Relaxed crystal structures

Li3ScCl6 (C2), relaxed in r2SCAN:
{"group": "C2", "cell": {"a": 6.348, "b": 10.954, "c": 24.043, "beta": 95.17}, "sites": [["Li", "2a", 0, 0, 0], ["Li", "2b", 0, 0.1659, 0.5], ["Li", "4c", 0.1228, -0.0001, 0.3752], ["Li", "4c", 0.1259, 0.4958, 0.8751], ["Li", "4c", 0.1261, 0.8325, 0.875], ["Li", "4c", 0.1278, 0.3316, 0.375], ["Li", "4c", 0.2501, 1.0007, 0.7499], ["Sc", "4c", 0.1227, 0.6668, 0.3752], ["Sc", "4c", 0.126, 0.1662, 0.875], ["Cl", "4c", 0.044, 0.0027, 0.1858], ["Cl", "4c", 0.0455, 0.5008, 0.6839], ["Cl", "4c", 0.0583, 0.8327, 0.6823], ["Cl", "4c", 0.0606, 0.3303, 0.1824], ["Cl", "4c", 0.0695, 0.6582, 0.1831], ["Cl", "4c", 0.0775, 0.161, 0.6849], ["Cl", "4c", 0.1779, 0.1586, 0.0668], ["Cl", "4c", 0.1841, 0.3246, 0.5659], ["Cl", "4c", 0.1881, 0.0097, 0.5642], ["Cl", "4c", 0.1874, 0.8302, 0.0676], ["Cl", "4c", 0.1878, 0.665, 0.5681], ["Cl", "4c", 0.2045, 0.5027, 0.0642]]}

Ag3ScCl6 (R-3), relaxed in r2SCAN:
{"group": "R-3", "cell": {"a": 6.806, "c": 17.672}, "sites": [["Ag", "3a", 0, 0, 0], ["Ag", "6c", 0, 0, 0.2929], ["Sc", "3b", 0, 0, 0.5], ["Cl", "18f", 0.0212, 0.3091, 0.5821]]}

Li3LuCl6 (C2), relaxed in r2SCAN:
{"group": "C2", "cell": {"a": 6.477, "b": 11.132, "c": 6.414, "beta": 110.32}, "sites": [["Li", "2a", 0, 0.0008, 0], ["Li", "2a", 0, 0.3375, 0], ["Li", "2b", 0, 0.5, 0.5], ["Lu", "2a", 0, 0.67, 0], ["Cl", "4c", 0.2335, 0.5019, 0.2487], ["Cl", "4c", 0.2493, 0.1603, 0.2361], ["Cl", "4c", 0.251, 0.839, 0.2299]]}

Li3TlCl6 (R3), relaxed in r2SCAN:
{"group": "R3", "cell": {"a": 6.445, "c": 17.718}, "sites": [["Li", "3a", 0, 0, 0], ["Li", "3a", 0, 0, 0.2035], ["Li", "3a", 0, 0, 0.4979], ["Tl", "3a", 0, 0, 0.6916], ["Cl", "9b", 0.0031, 0.3129, 0.097], ["Cl", "9b", 0.008, 0.6886, 0.5956]]}

Li3TlCl6 (C2/m), relaxed in r2SCAN:
{"group": "C2/m", "cell": {"a": 6.454, "b": 11.127, "c": 6.408, "beta": 109.51}, "sites": [["Tl", "2a", 0, 0, 0], ["Li", "4g", 0, 0.3397, 0], ["Li", "2d", 0, 0.5, 0.5], ["Cl", "8j", 0.2546, 0.163, 0.2399], ["Cl", "4i", 0.7364, 0, 0.2412]]}

AlI3Cl6 (C2/c), relaxed in r2SCAN:
{"group": "C2/c", "cell": {"a": 27.764, "b": 7.394, "c": 14.405, "beta": 108.08}, "sites": [["Al", "8f", 0.132, 0.0508, 0.4665], ["I", "8f", 0.0339, 0.2287, 0.605], ["I", "8f", 0.1182, 0.4533, 0.7207], ["I", "8f", 0.206, 0.3406, 0.3322], ["Cl", "8f", 0.0328, 0.4256, 0.8925], ["Cl", "8f", 0.0663, 0.0722, 0.344], ["Cl", "8f", 0.1116, 0.021, 0.0971], ["Cl", "8f", 0.1658, 0.3224, 0.4942], ["Cl", "8f", 0.1877, 0.1344, 0.9546], ["Cl", "8f", 0.2464, 0.3464, 0.2099]]}

AlI3Cl6 (P-1), relaxed in r2SCAN:
{"group": "P-1", "cell": {"a": 8.573, "b": 7.888, "c": 15.664, "alpha": 101.07, "beta": 52.4, "gamma": 92.64}, "sites": [["I", "1a", 0, 0, 0], ["I", "1b", 0, 0, 0.5], ["I", "2i", 0.3233, 0.8338, 0.9791], ["I", "2i", 0.7042, 0.7792, 0.5133], ["Al", "2i", 0.0111, 0.5253, 0.216], ["Cl", "2i", 0.5831, 0.8825, 0.8023], ["Cl", "2i", 0.0274, 0.7984, 0.202], ["Cl", "2i", 0.7312, 0.4523, 0.2656], ["Cl", "2i", 1.0294, 0.5238, 0.3498], ["Cl", "2i", 0.2589, 0.3764, 0.0672], ["Cl", "2i", 0.4317, 0.9884, 0.6412]]}

YAg3Cl6 (R-3), relaxed in r2SCAN:
{"group": "R-3", "cell": {"a": 6.879, "c": 18.496}, "sites": [["Ag", "3a", 0, 0, 0], ["Ag", "6c", 0, 0, 0.3029], ["Y", "3b", 0, 0, 0.5], ["Cl", "18f", 0.0157, 0.366, 0.2517]]}

YAg3Cl6 (C2/m), relaxed in r2SCAN:
{"group": "C2/m", "cell": {"a": 6.736, "b": 11.915, "c": 6.692, "beta": 109.01}, "sites": [["Y", "2a", 0, 0, 0], ["Ag", "4g", 0, 0.3308, 0], ["Ag", "2d", 0, 0.5, 0.5], ["Cl", "8j", 0.2411, 0.1577, 0.2418], ["Cl", "4i", 0.7538, 0, 0.2389]]}
